Relaxed structures from a DFT study of Ru(CH2CHCHCH2)(PhEt) adsorbed on Ru(0001) precovered with 10.1 H per nm²

They can include metastable forms and reference structures, such as a clean host or a free molecule. Learned potentials proposed many of the starting structures, and made any amorphous part.

A slab (C12H32Ru101), relaxed in rev-vdW-DF2 with the first 50 atoms held:
145
Lattice="13.5531 0 0 -6.7765 11.7373 0 0 0 27.5" pbc="T T F"
Ru 0 1.565 6
Ru 2.711 1.565 6
Ru 5.421 1.565 6
Ru 8.132 1.565 6
Ru 10.842 1.565 6
Ru -1.355 3.912 6
Ru 1.355 3.912 6
Ru 4.066 3.912 6
Ru 6.777 3.912 6
Ru 9.487 3.912 6
Ru -2.711 6.26 6
Ru 0 6.26 6
Ru 2.711 6.26 6
Ru 5.421 6.26 6
Ru 8.132 6.26 6
Ru -4.066 8.607 6
Ru -1.355 8.607 6
Ru 1.355 8.607 6
Ru 4.066 8.607 6
Ru 6.776 8.607 6
Ru -5.421 10.955 6
Ru -2.711 10.955 6
Ru 0 10.955 6
Ru 2.711 10.955 6
Ru 5.421 10.955 6
Ru 1.355 0.782 8.138
Ru 4.066 0.782 8.138
Ru 6.777 0.782 8.138
Ru 9.487 0.782 8.138
Ru 12.198 0.782 8.138
Ru 0 3.13 8.138
Ru 2.711 3.13 8.138
Ru 5.421 3.13 8.138
Ru 8.132 3.13 8.138
Ru 10.843 3.13 8.138
Ru -1.355 5.477 8.138
Ru 1.355 5.477 8.138
Ru 4.066 5.477 8.138
Ru 6.777 5.477 8.138
Ru 9.487 5.477 8.138
Ru -2.711 7.825 8.138
Ru 0 7.825 8.138
Ru 2.711 7.825 8.138
Ru 5.421 7.825 8.138
Ru 8.132 7.825 8.138
Ru -4.066 10.172 8.138
Ru -1.355 10.172 8.138
Ru 1.355 10.172 8.138
Ru 4.066 10.172 8.138
Ru 6.777 10.172 8.138
Ru 5.42 1.564 10.238
Ru 6.777 3.905 10.238
Ru -4.06 8.615 10.243
Ru 4.065 8.614 10.25
Ru 0 1.564 10.257
Ru 2.709 1.568 10.257
Ru 8.139 1.571 10.269
Ru 10.847 1.565 10.262
Ru -1.351 3.911 10.264
Ru 1.354 3.912 10.26
Ru 4.078 3.914 10.284
Ru 9.48 3.913 10.279
Ru -2.715 6.263 10.267
Ru 0.002 6.258 10.262
Ru 2.714 6.256 10.261
Ru 5.426 6.258 10.257
Ru 8.12 6.256 10.261
Ru -1.348 8.603 10.263
Ru 1.358 8.602 10.269
Ru 6.781 8.61 10.255
Ru -5.426 10.948 10.272
Ru -2.712 10.957 10.264
Ru 0.002 10.958 10.268
Ru 2.718 10.956 10.278
Ru 5.431 10.952 10.264
Ru 6.779 0.788 12.344
Ru 4.071 5.472 12.348
Ru 9.491 5.477 12.332
Ru -2.697 7.843 12.322
Ru 2.709 7.819 12.348
Ru -4.025 10.159 12.319
Ru 4.045 10.169 12.348
Ru 1.357 0.783 12.381
Ru 4.086 0.777 12.369
Ru 9.466 0.796 12.39
Ru 12.193 0.783 12.385
Ru 0 3.128 12.388
Ru 2.714 3.132 12.387
Ru 5.455 3.133 12.368
Ru 10.834 3.134 12.385
Ru 8.096 3.152 12.384
Ru -1.379 5.487 12.39
Ru 1.377 5.488 12.388
Ru 6.774 5.485 12.445
Ru -0.017 7.842 12.39
Ru 5.376 7.827 12.355
Ru 8.208 7.839 12.383
Ru 6.8 10.113 12.425
Ru -1.362 10.165 12.357
Ru 1.355 10.175 12.388
H 2.714 0.024 13.395
H 8.134 0.024 13.435
H 13.55 -0.001 13.375
H 1.359 2.341 13.43
H 12.197 2.342 13.428
H 4.07 2.365 13.389
H 9.473 2.358 13.407
H -0.002 4.702 13.41
H 2.723 4.702 13.432
H 10.827 4.695 13.438
H 1.381 7.036 13.426
H -1.381 7.055 13.434
H -0.027 9.389 13.438
H 2.712 9.363 13.422
H -1.398 11.721 13.416
H 4.087 11.735 13.418
C 6.766 6.429 14.394
Ru 6.677 3.998 14.542
C 8.048 7.151 14.487
C 5.555 7.282 14.468
C 5.656 8.702 14.52
C 6.931 9.392 14.543
C 8.138 8.568 14.597
H 8.913 6.568 14.828
H 4.637 6.814 14.836
H 4.776 9.268 14.836
H -3.301 8.557 15.02
H -4.006 10.179 14.957
H 6.965 10.33 15.107
H 5.153 1.592 15.173
H 6.964 1.368 15.318
H 6.697 5.658 15.28
C -4.197 9.143 15.29
C 6.111 2.047 15.421
H 8.712 2.482 15.538
C 8.413 3.513 15.744
H 9.251 4.217 15.736
C 6.115 3.049 16.433
C 7.314 3.79 16.616
C -4.384 9.13 16.816
H 5.199 3.356 16.943
H -5.253 9.732 17.118
H -4.537 8.103 17.181
H 7.309 4.662 17.276
H -3.494 9.541 17.314

A slab (H16Ru100), relaxed in rev-vdW-DF2 with the first 50 atoms held:
116
Lattice="13.5531 0 0 -6.7765 11.7373 0 0 0 27.5" pbc="T T F"
Ru 0 1.565 6
Ru 2.711 1.565 6
Ru 5.421 1.565 6
Ru 8.132 1.565 6
Ru 10.842 1.565 6
Ru -1.355 3.912 6
Ru 1.355 3.912 6
Ru 4.066 3.912 6
Ru 6.777 3.912 6
Ru 9.487 3.912 6
Ru -2.711 6.26 6
Ru 0 6.26 6
Ru 2.711 6.26 6
Ru 5.421 6.26 6
Ru 8.132 6.26 6
Ru -4.066 8.607 6
Ru -1.355 8.607 6
Ru 1.355 8.607 6
Ru 4.066 8.607 6
Ru 6.776 8.607 6
Ru -5.421 10.955 6
Ru -2.711 10.955 6
Ru 0 10.955 6
Ru 2.711 10.955 6
Ru 5.421 10.955 6
Ru 1.355 0.782 8.138
Ru 4.066 0.782 8.138
Ru 6.777 0.782 8.138
Ru 9.487 0.782 8.138
Ru 12.198 0.782 8.138
Ru 0 3.13 8.138
Ru 2.711 3.13 8.138
Ru 5.421 3.13 8.138
Ru 8.132 3.13 8.138
Ru 10.843 3.13 8.138
Ru -1.355 5.477 8.138
Ru 1.355 5.477 8.138
Ru 4.066 5.477 8.138
Ru 6.777 5.477 8.138
Ru 9.487 5.477 8.138
Ru -2.711 7.825 8.138
Ru 0 7.825 8.138
Ru 2.711 7.825 8.138
Ru 5.421 7.825 8.138
Ru 8.132 7.825 8.138
Ru -4.066 10.172 8.138
Ru -1.355 10.172 8.138
Ru 1.355 10.172 8.138
Ru 4.066 10.172 8.138
Ru 6.777 10.172 8.138
Ru 6.775 3.917 10.249
Ru 0.001 1.564 10.262
Ru 2.711 1.565 10.265
Ru 5.42 1.566 10.262
Ru 8.133 1.565 10.266
Ru 10.844 1.564 10.265
Ru -1.355 3.913 10.265
Ru 1.357 3.912 10.262
Ru 4.07 3.911 10.271
Ru 9.483 3.913 10.271
Ru -2.714 6.262 10.271
Ru 0.001 6.259 10.265
Ru 2.715 6.256 10.261
Ru 5.429 6.261 10.261
Ru 8.126 6.263 10.261
Ru -4.07 8.606 10.25
Ru -1.355 8.606 10.265
Ru 1.36 8.606 10.268
Ru 4.071 8.604 10.257
Ru 6.779 8.6 10.261
Ru -5.419 10.952 10.271
Ru -2.711 10.956 10.263
Ru 0.001 10.954 10.27
Ru 2.714 10.952 10.268
Ru 5.427 10.953 10.261
Ru 5.458 3.143 12.343
Ru 8.095 3.145 12.342
Ru 4.102 5.493 12.346
Ru 6.777 5.472 12.32
Ru 9.458 5.494 12.343
Ru -2.742 7.847 12.341
Ru 5.427 7.822 12.321
Ru 8.136 7.828 12.32
Ru -4.059 10.135 12.342
Ru 6.781 10.131 12.346
Ru 1.355 0.759 12.394
Ru 4.088 0.77 12.39
Ru 6.781 0.801 12.363
Ru 9.466 0.791 12.392
Ru 12.198 0.761 12.39
Ru 0.001 3.13 12.388
Ru 2.731 3.142 12.393
Ru 10.822 3.143 12.394
Ru -1.377 5.489 12.395
Ru 1.374 5.489 12.39
Ru -0.017 7.839 12.392
Ru 2.748 7.819 12.363
Ru 4.088 10.143 12.362
Ru -1.37 10.159 12.364
Ru 1.356 10.172 12.392
H 5.401 0.009 13.432
H 8.132 0.02 13.437
H 1.359 2.344 13.415
H 12.195 2.343 13.414
H 4.087 2.364 13.414
H 9.461 2.371 13.422
H 0 4.7 13.414
H 2.737 4.712 13.424
H 10.813 4.714 13.428
H 1.374 7.036 13.414
H -1.385 7.051 13.422
H -0.019 9.38 13.438
H 2.759 9.362 13.427
H -4.069 11.712 13.413
H 4.081 11.725 13.413
H 6.775 11.703 13.424
